Relaxed point defects in K2GeAs2 (Ibam)

Each is one defect in a periodic cell, named by the atoms that it adds and removes. Nearby atoms may have rearranged, and its site needn't be the most stable one. Unless it was free, the lattice is the bulk crystal's, which may come from another functional.

One As vacancy (As19Ge10K20, charge +3), relaxed in r2SCAN:
49
Lattice="3.5104 -6.6949 9.8512 3.5104 6.6949 9.8512 -10.5313 -6.6949 3.2837" pbc="T T T"
Ge -0.162 0.209 1.912
As -1.161 -1.446 3.232
Ge 0.075 -0.107 4.979
K 0.968 -4.742 6.356
K -5.798 -4.797 6.549
As -1.156 1.337 6.499
As -9.293 -5.315 6.614
As -2.327 -5.318 6.564
K -2.35 -1.943 6.616
As 1.274 -1.428 6.6
Ge -3.515 -6.694 8.216
Ge 0.023 -0.009 8.2
K -4.579 -1.971 9.696
K -1.168 -4.779 9.836
As -1.182 -1.378 9.827
As 1.172 1.43 9.824
K -5.816 -8.577 9.878
As -2.305 -8.052 9.871
As -4.724 -5.307 9.863
As 2.52 -5.311 9.86
K -8.134 -4.839 9.901
K 2.355 -1.873 9.875
K -2.295 1.954 9.858
Ge -3.523 -6.673 11.501
Ge -0.002 0.014 11.476
K -4.608 -11.382 13.135
K -1.215 -8.652 13.11
As -4.723 -8.072 13.148
K -5.925 -4.92 13.133
K -2.159 -1.973 13.111
K 4.62 -1.9 13.068
As 1.233 -1.352 13.109
As -1.258 1.331 13.127
K 2.298 1.857 13.116
As -2.391 -5.266 13.174
K 0.992 -4.69 13.352
Ge -3.513 -6.72 14.788
Ge -0.003 -0.008 14.773
As -2.28 -8.128 16.395
K -1.153 -4.797 16.409
K 2.301 -1.932 16.426
As -1.184 -1.406 16.419
As -4.711 -5.367 16.476
As 5.846 -1.428 16.477
K -4.54 -1.976 16.564
Ge -3.465 -6.786 18.01
As -2.289 -5.304 19.663
K 4.552 -1.849 19.7
Ge -3.681 -6.479 21.088

One As vacancy (As19Ge10K20, charge -1), relaxed in r2SCAN:
49
Lattice="3.5104 -6.6949 9.8512 3.5104 6.6949 9.8512 -10.5313 -6.6949 3.2837" pbc="T T T"
Ge 0.222 -0.226 1.59
As -1.294 -1.375 3.359
Ge -0.023 0 4.923
K -2.324 -1.903 6.533
K 2.302 1.945 6.506
As -9.332 -5.3 6.636
As -2.326 -5.293 6.582
K -5.912 -4.772 6.571
As 1.208 -1.37 6.609
As -1.23 1.377 6.606
K -8.202 -8.615 6.747
K 1.284 -4.828 6.714
Ge -3.528 -6.679 8.207
Ge 0.004 0.022 8.223
K -4.654 -1.876 9.662
As -2.314 -8.054 9.844
As -4.727 -5.285 9.846
K -1.094 -4.808 9.845
K -2.373 1.922 9.832
K 1.16 4.87 9.846
K -5.852 -8.613 9.862
As 2.424 -5.451 9.853
K 2.318 -1.987 9.86
As -1.173 -1.384 9.88
As 1.193 1.424 9.877
Ge -3.526 -6.668 11.478
Ge -0.001 0.026 11.513
K 1.273 -4.828 13.008
K -4.784 -11.47 13.141
As -4.735 -8.061 13.105
As -2.36 -5.261 13.114
K -5.904 -4.78 13.132
K -2.315 -1.913 13.128
As -1.279 1.361 13.147
K -1.176 -8.596 13.158
K 4.687 -1.934 13.171
As 1.191 -1.358 13.155
K 2.337 1.944 13.217
Ge -3.544 -6.672 14.76
Ge -0.025 0.019 14.791
As 5.77 -1.376 16.348
As -2.327 -8.054 16.372
As -4.773 -5.304 16.368
K -1.162 -4.798 16.412
K 2.356 -1.912 16.397
As -1.217 -1.378 16.417
Ge -3.54 -6.673 18.056
As -2.288 -5.275 19.601
Ge -3.259 -6.899 21.382

One Ge vacancy (As20Ge9K20, charge -4), relaxed in r2SCAN:
49
Lattice="3.5104 -6.6949 9.8512 3.5104 6.6949 9.8512 -10.5313 -6.6949 3.2837" pbc="T T T"
As -1.349 -1.548 3.712
Ge 0.019 0.038 4.953
K 1.183 -4.63 6.396
As -2.352 -5.35 6.599
K -5.909 -4.828 6.65
K -2.308 -1.904 6.741
As 1.27 -1.264 6.687
As -1.257 1.398 6.705
K 2.328 2.061 6.745
As -9.134 -5.145 6.958
Ge -3.509 -6.79 8.212
Ge 0.01 0.063 8.278
As 2.118 -5.14 9.467
K -4.708 -1.899 9.679
K -5.95 -8.628 9.767
As -4.67 -5.351 9.826
K -1.103 -4.829 9.772
K 2.316 -1.923 9.806
As -2.271 -8.151 9.852
As -1.179 -1.377 9.915
As 1.176 1.449 9.99
K -2.419 1.869 9.963
K 1.608 5.023 10.281
Ge -3.482 -6.754 11.456
Ge -0.002 -0.012 11.568
K 1.6 -5.009 12.737
As -5.654 -1.535 12.704
As -4.704 -8.134 13.091
As -2.245 -5.379 13.067
K -5.821 -4.775 13.064
K -2.402 -1.969 13.05
K -1.093 -8.664 13.219
As 1.203 -1.435 13.177
As -1.268 1.315 13.21
K 2.318 1.91 13.208
K -5.103 -11.702 13.536
Ge -3.504 -6.713 14.707
Ge -0.025 -0.058 14.814
K -5.106 -1.674 15.983
As -4.695 -5.256 16.281
K -1.1 -4.827 16.316
As 5.752 -1.264 16.307
As -2.324 -8.073 16.359
As -1.229 -1.461 16.418
K -5.823 -8.623 16.473
K 2.436 -1.938 16.503
Ge -3.527 -6.635 17.992
As -2.266 -5.286 19.561
Ge -3.523 -6.65 21.322

One Ge vacancy (As20Ge9K20, charge -3, atomic moments summing to 0.5 μB), relaxed in r2SCAN:
49
Lattice="3.5104 -6.6949 9.8512 3.5104 6.6949 9.8512 -10.5313 -6.6949 3.2837" pbc="T T T"
As -1.327 -1.53 3.667
Ge -0.001 0.021 4.966
K 1.194 -4.629 6.418
As -2.347 -5.342 6.595
K -5.903 -4.828 6.643
K -2.315 -1.909 6.72
As 1.294 -1.253 6.679
As -1.248 1.392 6.689
K 2.319 2.063 6.721
As -9.203 -5.176 6.892
Ge -3.507 -6.773 8.212
Ge 0.013 0.061 8.279
As 2.19 -5.173 9.533
K -4.705 -1.907 9.697
K -5.919 -8.63 9.778
As -2.265 -8.135 9.847
As -4.675 -5.345 9.831
K -1.111 -4.827 9.78
K 2.34 -1.9 9.821
As -1.179 -1.386 9.902
As 1.176 1.447 9.98
K -2.41 1.877 9.954
K 1.544 4.991 10.241
Ge -3.482 -6.75 11.458
Ge -0.005 -0.017 11.559
K 1.487 -4.987 12.804
As -5.682 -1.511 12.753
As -4.695 -8.135 13.096
As -2.247 -5.377 13.072
K -5.829 -4.787 13.071
K -2.391 -1.973 13.067
K -1.106 -8.669 13.207
K 4.686 -1.903 13.175
As 1.194 -1.434 13.173
As -1.265 1.314 13.202
K 2.325 1.897 13.202
K -4.996 -11.673 13.474
Ge -3.501 -6.715 14.713
Ge -0.024 -0.053 14.812
K -5.052 -1.71 16.025
As -4.693 -5.258 16.29
K -1.107 -4.819 16.321
As 5.732 -1.252 16.316
As -2.326 -8.081 16.371
As -1.232 -1.444 16.424
K 2.41 -1.939 16.495
Ge -3.529 -6.635 17.99
As -2.273 -5.292 19.576
Ge -3.502 -6.665 21.302

One interstitial As atom (As21Ge10K20, charge +1), loosely relaxed in r2SCAN:
51
Lattice="3.5104 -6.6949 9.8512 3.5104 6.6949 9.8512 -10.5313 -6.6949 3.2837" pbc="T T T"
Ge -0.104 -0.048 1.678
K -8.178 -4.928 3.264
As -1.325 -1.274 3.371
Ge 0.018 0.071 4.944
As -9.364 -5.289 6.479
As -2.377 -5.151 6.497
K 1.076 -4.786 6.496
K -5.904 -4.739 6.54
K -2.351 -1.75 6.586
As 1.22 -1.366 6.555
As -1.085 1.508 6.633
Ge -3.436 -6.516 8.216
Ge 0.057 0.025 8.223
K 1.36 4.194 9.397
K -1.379 -4.352 9.684
As -1.908 -7.811 9.813
As 1.895 -5.566 9.815
K -8.093 -4.838 9.779
K -4.732 -1.886 9.841
As -1.365 -1.16 9.834
K -5.894 -8.521 9.888
K 2.315 -2.113 9.851
As 1.449 1.079 9.927
K -2.293 2.069 9.902
As -4.671 -5.322 9.961
As 0.118 -6.835 10.994
Ge -0.007 -0.049 11.53
Ge -3.384 -6.702 11.561
As -4.608 -8.181 13.106
K 4.665 -1.899 13.108
As -1.307 1.274 13.146
K 2.304 1.974 13.1
As -2.152 -5.444 13.228
K -5.757 -4.854 13.18
K -2.352 -2.01 13.151
As -5.917 -1.421 13.165
As 1.213 -1.364 13.193
K -1.115 -8.779 13.35
K 1.149 -4.681 13.335
Ge -3.493 -6.742 14.804
Ge -0.029 0.011 14.806
As 5.784 -1.448 16.311
As -4.742 -5.312 16.4
K 2.362 -1.803 16.358
As -2.282 -8.04 16.494
K -1.135 -4.78 16.476
K -4.682 -1.892 16.453
As -1.146 -1.336 16.562
Ge -3.547 -6.65 18.064
As -2.442 -5.278 19.807
Ge -3.639 -6.827 21.317

One interstitial As atom (As21Ge10K20, charge +3), loosely relaxed in r2SCAN:
51
Lattice="3.5104 -6.6949 9.8512 3.5104 6.6949 9.8512 -10.5313 -6.6949 3.2837" pbc="T T T"
Ge -0.155 -0.043 1.573
As -1.723 -1.154 3.134
As 1.092 1.316 3.183
K -4.861 -2.375 3.557
Ge -0.147 0.165 4.936
As 1.033 -1.371 6.401
As -2.337 -5.171 6.495
K 1.079 -4.793 6.48
K -5.921 -4.82 6.588
K -2.45 -1.776 6.558
As -1.211 1.525 6.632
Ge -3.383 -6.527 8.207
Ge -0.069 -0.014 8.182
K -1.3 -4.385 9.572
K 1.317 4.333 9.572
As 1.875 -5.599 9.802
K -8.154 -4.81 9.821
As -1.412 -1.199 9.836
As 1.354 1.107 9.818
K -5.977 -8.521 9.877
As -4.629 -5.363 9.948
K 2.282 -2.124 9.888
K -4.734 -1.9 9.864
K -2.333 2.056 9.914
As -1.825 -7.855 9.99
Ge -3.387 -6.733 11.55
As -0.014 -6.618 11.497
Ge -0.022 -0.056 11.494
K -4.732 -11.603 13.097
As -4.638 -8.126 13.116
K -2.327 -2.141 13.085
As -5.921 -1.431 13.141
As 1.371 -1.2 13.145
K 2.295 2.051 13.06
As -1.892 -5.62 13.178
K -5.843 -4.912 13.163
As -1.408 1.093 13.168
K 1.282 -4.381 13.403
Ge -3.438 -6.814 14.829
Ge 0.024 -0.017 14.801
As -4.651 -5.267 16.314
As 5.778 -1.39 16.293
K -5.835 -8.602 16.4
K -4.587 -1.839 16.397
K 2.414 -1.78 16.415
As -2.299 -8.091 16.542
K -1.119 -4.789 16.501
As -1.059 -1.37 16.594
Ge -3.53 -6.59 18.055
As -2.423 -5.251 19.792
Ge -3.616 -6.801 21.291

One interstitial As atom (As21Ge10K20, charge -1), loosely relaxed in r2SCAN:
51
Lattice="3.5104 -6.6949 9.8512 3.5104 6.6949 9.8512 -10.5313 -6.6949 3.2837" pbc="T T T"
Ge 0.151 -0.047 1.76
As -1.205 -1.347 3.415
As 1.18 1.483 3.393
Ge 0.025 0.067 5.009
K 1.069 -4.58 6.464
As -2.373 -5.239 6.576
K -5.935 -4.826 6.563
K -2.31 -1.873 6.565
As 1.321 -1.238 6.653
As -1.229 1.384 6.667
K 2.373 2.216 6.715
K -8.078 -8.63 6.947
Ge -3.504 -6.686 8.209
Ge 0.043 0.044 8.281
K -4.494 -1.798 9.609
As -2.319 -8.127 9.824
As -4.641 -5.272 9.84
K -1.09 -4.854 9.828
K -5.809 -8.584 9.902
As 2.391 -5.433 9.903
K 2.362 -1.968 9.865
As -1.125 -1.431 9.863
As 1.223 1.397 9.946
K -2.364 1.873 9.891
K 1.03 4.805 10.072
Ge -3.467 -6.706 11.461
Ge 0.02 -0.017 11.528
As -6.52 -2.145 12.019
K -4.705 -11.529 13.037
As -4.658 -8.109 13.104
As -2.176 -5.405 13.086
K 1.225 -4.79 13.138
K -2.184 -2.047 13.13
As -1.186 1.383 13.138
K 2.393 1.918 13.126
K -1.137 -8.658 13.194
K -5.789 -4.88 13.22
As 1.234 -1.373 13.166
As -5.167 -1.352 13.798
Ge -3.446 -6.706 14.734
Ge -0.001 0.029 14.79
As 5.29 -1.069 16.124
K -5.876 -8.562 16.315
As -4.651 -5.24 16.284
As -2.313 -8.083 16.411
K -1.179 -4.776 16.438
K 2.219 -1.948 16.409
As -1.192 -1.377 16.43
Ge -3.622 -6.652 17.97
As -2.422 -5.314 19.658
Ge -3.81 -6.755 21.125

One interstitial As atom (As21Ge10K20, charge +2, atomic moments summing to 0.5 μB), relaxed in r2SCAN:
51
Lattice="3.5104 -6.6949 9.8512 3.5104 6.6949 9.8512 -10.5313 -6.6949 3.2837" pbc="T T T"
Ge -0.145 -0.035 1.615
As 1.128 1.35 3.192
As -1.643 -1.12 3.254
K -4.814 -2.344 3.565
Ge -0.105 0.13 4.93
As -2.383 -5.176 6.493
K 1.075 -4.805 6.497
As 1.101 -1.37 6.454
K -5.925 -4.815 6.584
K -2.413 -1.777 6.578
As -1.167 1.52 6.636
Ge -3.436 -6.566 8.204
Ge -0.02 0.002 8.192
K -1.319 -4.415 9.578
K 1.269 4.361 9.559
As 1.875 -5.605 9.841
K -8.156 -4.809 9.826
As -1.374 -1.211 9.828
As 1.365 1.143 9.849
K -5.939 -8.534 9.854
As -1.903 -7.818 9.872
As -4.674 -5.344 9.939
K 2.277 -2.104 9.868
K -4.732 -1.897 9.866
K -2.319 2.061 9.897
Ge -3.4 -6.733 11.509
As -0.014 -6.698 11.497
Ge -0.019 -0.041 11.493
K -4.736 -11.606 13.103
As -4.629 -8.136 13.103
As -1.905 -5.617 13.139
K -2.314 -2.116 13.112
As -1.414 1.132 13.134
K 2.283 2.058 13.084
K -5.833 -4.913 13.16
As -5.935 -1.438 13.158
As 1.343 -1.208 13.152
K 1.288 -4.411 13.402
Ge -3.424 -6.808 14.808
Ge -0.02 -0.001 14.787
As -4.65 -5.283 16.323
As 5.776 -1.403 16.307
K -5.834 -8.595 16.397
K -4.627 -1.842 16.407
K 2.382 -1.772 16.401
As -2.292 -8.101 16.526
K -1.109 -4.804 16.488
As -1.131 -1.371 16.529
Ge -3.527 -6.62 18.056
As -2.411 -5.274 19.789
Ge -3.63 -6.799 21.313

One interstitial K atom (As20Ge10K21, charge +1), relaxed in r2SCAN:
51
Lattice="3.5104 -6.6949 9.8512 3.5104 6.6949 9.8512 -10.5313 -6.6949 3.2837" pbc="T T T"
Ge -0.034 -0.013 1.639
As -1.194 -1.408 3.321
Ge 0.007 0 4.948
As -2.399 -5.265 6.529
K 1.121 -4.789 6.511
As -9.35 -5.324 6.555
K -5.925 -4.824 6.604
K -2.382 -1.824 6.565
As 1.179 -1.407 6.57
As -1.159 1.424 6.597
Ge -3.555 -6.692 8.18
Ge 0.012 -0.001 8.213
K -1.388 -4.515 9.54
K 1.35 4.479 9.528
K -5.899 -8.602 9.846
As -2.349 -8.094 9.806
As 2.283 -5.312 9.83
K -8.161 -4.818 9.809
As -1.277 -1.306 9.838
As -4.731 -5.323 9.858
K -4.723 -1.897 9.861
K 2.347 -1.949 9.853
As 1.278 1.28 9.867
K -2.365 1.925 9.866
Ge -3.517 -6.708 11.489
K -0.022 -6.733 11.5
Ge -0.016 -0.018 11.491
K -4.729 -11.51 13.117
As -4.7 -8.098 13.137
K -5.842 -4.815 13.146
K -2.38 -1.95 13.115
As -5.861 -1.393 13.126
As 1.249 -1.305 13.142
As -1.32 1.277 13.111
K 2.326 1.923 13.121
As -2.333 -5.307 13.155
K 1.359 -4.509 13.439
K -1.377 -8.92 13.469
Ge -3.52 -6.703 14.796
Ge -0.051 -0.002 14.762
K -5.846 -8.595 16.402
As -4.722 -5.298 16.407
K -4.67 -1.911 16.404
K 2.342 -1.829 16.424
As -1.213 -1.409 16.406
As 5.794 -1.379 16.383
As -2.322 -8.073 16.453
K -1.166 -4.79 16.464
Ge -3.534 -6.668 18.058
As -2.349 -5.292 19.708
Ge -3.539 -6.7 21.323

One interstitial Ge atom (As20Ge11K20, charge +4), loosely relaxed in r2SCAN:
51
Lattice="3.5104 -6.6949 9.8512 3.5104 6.6949 9.8512 -10.5313 -6.6949 3.2837" pbc="T T T"
Ge -0.149 -0.044 1.619
As -1.726 -1.201 3.109
As 1.115 1.276 3.219
K -8.198 -4.93 3.273
K -4.838 -2.403 3.579
Ge -0.18 0.149 4.95
As 1.026 -1.345 6.415
As -2.269 -5.202 6.501
K 1.071 -4.743 6.484
K -5.891 -4.809 6.614
K -2.438 -1.826 6.593
As -1.279 1.494 6.629
Ge -3.356 -6.543 8.19
Ge -0.116 -0.013 8.192
K 1.297 4.3 9.547
K -1.377 -4.351 9.618
K -8.187 -4.805 9.809
As 1.323 1.11 9.8
K -6.007 -8.527 9.851
As -4.663 -5.413 9.911
K 2.276 -2.095 9.879
K -4.758 -1.9 9.909
As -1.451 -1.181 9.863
K -2.366 2.047 9.927
As -1.822 -7.894 10.014
As 1.757 -5.542 10.018
Ge -3.401 -6.74 11.505
Ge -0.017 -6.747 11.489
Ge -0.018 -0.061 11.496
As -1.798 -5.547 12.964
K 2.332 2.039 13.049
As -4.578 -8.092 13.144
K -5.88 -4.933 13.136
K -2.306 -2.105 13.107
As -5.986 -1.386 13.111
As 1.414 -1.188 13.124
As -1.369 1.106 13.188
K 1.348 -4.356 13.365
Ge -3.315 -6.83 14.822
Ge 0.074 -0.014 14.791
As -4.542 -5.238 16.22
As 5.733 -1.378 16.24
K -5.807 -8.597 16.354
K -4.557 -1.836 16.405
K 2.405 -1.826 16.389
K -1.109 -4.741 16.501
As -2.255 -8.073 16.588
As -1.056 -1.342 16.576
Ge -3.529 -6.552 18.053
As -2.514 -5.231 19.885
Ge -3.736 -6.823 21.284

One interstitial Ge atom (As20Ge11K20, charge +2), loosely relaxed in r2SCAN:
51
Lattice="3.5104 -6.6949 9.8512 3.5104 6.6949 9.8512 -10.5313 -6.6949 3.2837" pbc="T T T"
Ge -0.155 -0.024 1.59
As -1.651 -1.202 3.175
As 1.105 1.329 3.207
K -4.845 -2.312 3.562
Ge -0.136 0.092 4.912
As 1.075 -1.396 6.431
As -2.323 -5.217 6.516
K 1.104 -4.81 6.504
K -5.885 -4.831 6.608
K -2.421 -1.808 6.568
As -1.188 1.482 6.617
Ge -3.37 -6.606 8.221
Ge -0.026 -0.016 8.181
K -1.314 -4.407 9.571
K 1.341 4.378 9.577
As 1.888 -5.541 9.824
K -8.156 -4.826 9.804
As -1.357 -1.216 9.842
As 1.361 1.151 9.82
K -5.929 -8.538 9.857
As -4.621 -5.374 9.923
K 2.299 -2.096 9.873
K -4.718 -1.898 9.864
K -2.314 2.041 9.895
As -1.855 -7.902 9.954
Ge -3.357 -6.727 11.536
Ge 0.002 -6.618 11.489
Ge 0.007 -0.035 11.493
K -4.71 -11.578 13.109
As -4.623 -8.101 13.118
K -2.295 -2.09 13.113
As -5.903 -1.401 13.149
As 1.368 -1.223 13.14
K 2.319 2.036 13.09
As -1.897 -5.541 13.151
K -5.812 -4.882 13.15
As -1.353 1.16 13.159
K 1.304 -4.41 13.418
Ge -3.423 -6.759 14.81
Ge 0.03 -0.017 14.794
As -4.653 -5.264 16.345
As 5.815 -1.392 16.32
K -5.814 -8.591 16.399
K -4.614 -1.845 16.403
K 2.43 -1.807 16.412
As -2.295 -8.082 16.513
K -1.102 -4.807 16.481
As -1.066 -1.397 16.546
Ge -3.51 -6.604 18.058
As -2.371 -5.257 19.772
Ge -3.595 -6.757 21.309

One interstitial Ge atom (As20Ge11K20, charge +3, atomic moments summing to 0.5 μB), relaxed in r2SCAN:
51
Lattice="3.5104 -6.6949 9.8512 3.5104 6.6949 9.8512 -10.5313 -6.6949 3.2837" pbc="T T T"
Ge -0.159 -0.036 1.619
As -1.676 -1.202 3.178
As 1.11 1.312 3.215
K -4.841 -2.367 3.572
Ge -0.155 0.118 4.932
As 1.061 -1.363 6.433
As -2.316 -5.208 6.51
K 1.072 -4.77 6.506
K -5.898 -4.814 6.609
K -2.424 -1.818 6.59
As -1.233 1.491 6.622
Ge -3.388 -6.579 8.203
Ge -0.07 -0.008 8.188
K 1.296 4.33 9.545
K -1.369 -4.391 9.613
K -5.974 -8.534 9.85
K -8.177 -4.81 9.806
As -1.403 -1.205 9.847
As 1.337 1.134 9.818
As -1.871 -7.902 9.95
As 1.816 -5.541 9.933
As -4.662 -5.388 9.914
K 2.275 -2.091 9.869
K -4.748 -1.892 9.893
K -2.354 2.034 9.909
Ge -3.392 -6.737 11.505
Ge -0.015 -6.728 11.488
Ge -0.016 -0.047 11.494
As -1.855 -5.547 13.044
K -4.715 -11.606 13.124
As -4.599 -8.098 13.132
K -5.85 -4.911 13.139
K -2.311 -2.095 13.114
As -5.966 -1.398 13.133
As 1.376 -1.204 13.136
K 2.32 2.036 13.069
As -1.378 1.133 13.165
K 1.33 -4.386 13.373
Ge -3.362 -6.797 14.81
Ge 0.032 -0.01 14.791
As -4.597 -5.248 16.272
As 5.753 -1.374 16.277
K -5.818 -8.587 16.373
K -4.602 -1.834 16.409
K 2.396 -1.815 16.392
K -1.108 -4.772 16.481
As -1.091 -1.365 16.549
As -2.269 -8.072 16.554
Ge -3.527 -6.575 18.055
As -2.46 -5.246 19.84
Ge -3.69 -6.791 21.307

One interstitial Ge atom (As20Ge11K20, charge +1, atomic moments summing to 0.5 μB), loosely relaxed in r2SCAN:
51
Lattice="3.5104 -6.6949 9.8512 3.5104 6.6949 9.8512 -10.5313 -6.6949 3.2837" pbc="T T T"
Ge -0.162 -0.023 1.62
As 1.139 1.35 3.204
As -1.635 -1.154 3.252
K -4.814 -2.3 3.573
Ge -0.082 0.068 4.918
As -2.365 -5.212 6.504
K 1.109 -4.817 6.515
As 1.147 -1.394 6.49
K -5.892 -4.824 6.597
K -2.393 -1.796 6.566
As -1.146 1.483 6.628
Ge -3.424 -6.628 8.214
Ge 0.01 -0.007 8.194
K -1.319 -4.43 9.56
K 1.308 4.395 9.561
As 1.889 -5.553 9.839
K -8.15 -4.82 9.811
As -1.344 -1.22 9.836
As 1.376 1.168 9.847
K -5.893 -8.544 9.861
As -1.875 -7.851 9.877
As -4.655 -5.351 9.925
K 2.298 -2.093 9.864
K -4.724 -1.898 9.864
K -2.294 2.058 9.886
Ge -3.355 -6.723 11.507
Ge 0.002 -6.679 11.487
Ge 0.007 -0.029 11.492
K -4.727 -11.589 13.113
As -4.616 -8.117 13.103
As -1.897 -5.553 13.137
K -5.799 -4.893 13.149
K -2.295 -2.089 13.122
As 1.356 -1.218 13.147
As -1.37 1.17 13.132
K 2.304 2.058 13.098
As -5.912 -1.417 13.166
K 1.31 -4.43 13.424
Ge -3.418 -6.753 14.793
Ge -0.008 -0.008 14.784
As 5.81 -1.399 16.331
K -5.808 -8.591 16.4
As -4.669 -5.282 16.36
K -4.64 -1.851 16.404
K 2.401 -1.795 16.416
As -2.289 -8.091 16.502
K -1.105 -4.815 16.469
As -1.139 -1.396 16.489
Ge -3.508 -6.629 18.058
As -2.356 -5.274 19.758
Ge -3.599 -6.752 21.326

As in place of one K atom (As21Ge10K19, charge -2), loosely relaxed in r2SCAN:
50
Lattice="3.5104 -6.6949 9.8512 3.5104 6.6949 9.8512 -10.5313 -6.6949 3.2837" pbc="T T T"
Ge -0.002 0.004 1.628
As -1.222 -1.448 3.252
As 1.131 1.344 3.34
Ge -0.035 -0.093 4.933
K -6.163 -4.789 5.935
K -2.371 -2 6.488
As -2.193 -5.39 6.579
K 1.204 -4.85 6.586
As 1.184 -1.478 6.583
As -1.238 1.287 6.594
Ge -3.527 -6.689 8.181
Ge -0.01 -0.061 8.219
As -2.325 -8.065 9.843
As 2.073 -5.564 9.844
As -4.729 -5.256 9.752
K -8.163 -4.894 9.765
K -1.172 -4.773 9.804
K 2.459 -2.214 9.829
K -4.679 -1.897 9.805
As 1.287 1.282 9.797
As -1.188 -1.406 9.902
K 1.133 4.645 9.907
K -5.769 -8.712 9.98
K -2.666 1.877 10.497
Ge -3.499 -6.569 11.434
Ge 0.182 -0.102 11.487
As -4.664 -10.095 13.125
K -1.456 -8.693 13.105
As -4.938 -7.794 13.131
As -2.281 -5.182 13.108
K 1.134 -4.885 13.135
K -5.853 -4.649 13.084
K -2.313 -1.794 13.131
As 1.372 -1.513 13.14
As -5.743 -1.322 13.143
As -0.88 1.348 13.121
K 2.467 1.859 13.125
Ge -3.468 -6.558 14.792
Ge 0.172 -0.079 14.763
K -5.719 -8.738 16.289
As -2.263 -8.045 16.368
K -4.658 -1.889 16.446
As 5.843 -1.464 16.425
As -1.189 -1.37 16.371
As -4.704 -5.26 16.46
K 2.401 -2.011 16.476
K -1.107 -4.768 16.564
Ge -3.53 -6.738 18.052
As -2.367 -5.338 19.675
Ge -3.505 -6.713 21.363

As in place of one K atom (As21Ge10K19, charge -1, atomic moments summing to 0.5 μB), relaxed in r2SCAN:
50
Lattice="3.5104 -6.6949 9.8512 3.5104 6.6949 9.8512 -10.5313 -6.6949 3.2837" pbc="T T T"
Ge 0.028 0.017 1.643
As -1.232 -1.422 3.246
As 1.133 1.347 3.369
Ge -0.058 -0.077 4.945
K -6.148 -4.823 6.034
K -2.365 -1.991 6.531
As -2.229 -5.375 6.577
K 1.206 -4.857 6.584
As 1.153 -1.47 6.589
As -1.259 1.307 6.6
Ge -3.53 -6.703 8.169
Ge -0.031 -0.04 8.221
As -2.288 -8.073 9.824
As 2.245 -5.405 9.845
As -4.737 -5.311 9.781
K -8.182 -4.883 9.783
K -1.133 -4.776 9.782
K 2.359 -2.058 9.815
K -4.671 -1.936 9.826
As 1.273 1.304 9.809
K -5.796 -8.721 9.932
As -1.208 -1.388 9.905
K 1.195 4.715 9.863
K -2.585 1.87 10.336
Ge -3.473 -6.624 11.398
Ge 0.122 -0.056 11.492
As -4.647 -10.195 13.117
K -1.272 -8.639 13.104
As -4.854 -7.892 13.117
As -2.329 -5.269 13.114
K 1.14 -4.852 13.144
K -5.85 -4.7 13.092
K -2.347 -1.797 13.136
As 1.297 -1.476 13.133
As -0.95 1.401 13.126
K 2.435 1.884 13.118
As -5.764 -1.362 13.16
Ge -3.46 -6.628 14.825
Ge 0.118 -0.045 14.762
K -5.77 -8.735 16.315
As -2.282 -8.096 16.383
As -4.717 -5.327 16.445
K 2.39 -1.995 16.441
As -1.209 -1.37 16.369
K -4.683 -1.911 16.461
As 5.855 -1.461 16.456
K -1.122 -4.779 16.558
Ge -3.528 -6.768 18.067
As -2.333 -5.361 19.649
Ge -3.455 -6.702 21.366

K in place of one As atom (As19Ge10K21, charge +2), relaxed in r2SCAN:
50
Lattice="3.5104 -6.6949 9.8512 3.5104 6.6949 9.8512 -10.5313 -6.6949 3.2837" pbc="T T T"
Ge -0.359 0.499 1.9
As -1.159 -1.322 3.2
Ge 0.098 -0.032 4.952
K -5.782 -4.68 6.478
As -1.168 1.38 6.477
As -9.236 -5.291 6.565
As -2.315 -5.254 6.572
K 1.209 -4.837 6.61
K -2.326 -1.868 6.566
As 1.287 -1.346 6.629
K -7.877 -8.546 7.06
Ge -3.529 -6.686 8.166
Ge 0.03 0.083 8.189
K -4.574 -1.969 9.532
As 2.471 -5.373 9.702
As -2.296 -8.025 9.81
As -4.796 -5.361 9.808
K -8.199 -4.664 9.77
K -1.185 -4.748 9.81
As -1.132 -1.309 9.829
As 1.07 1.617 9.807
K 2.23 -2.087 9.928
K -2.384 1.964 9.856
K -5.738 -8.713 9.965
Ge -3.517 -6.676 11.444
Ge 0.038 0.126 11.463
K -6.291 -5.672 12.835
K -4.675 -11.514 13.042
K -2.09 -1.843 13.024
K -1.146 -8.573 13.12
As -4.505 -8.233 13.117
As -2.622 -5.071 13.076
As 1.311 -1.241 13.07
As -1.22 1.421 13.122
K 2.337 1.983 13.225
K 0.813 -4.578 13.471
K -5.826 -2.597 13.871
Ge -3.556 -6.611 14.736
Ge 0.046 0.067 14.742
As -4.793 -5.226 16.334
As -1.125 -1.396 16.325
K -5.822 -8.568 16.405
As -2.324 -7.964 16.358
K 2.375 -1.865 16.37
As 5.804 -1.368 16.36
K -1.195 -4.767 16.543
Ge -3.568 -6.638 18.025
K 4.496 -1.7 19.541
As -2.31 -5.359 19.687
Ge -3.187 -7.034 21.312
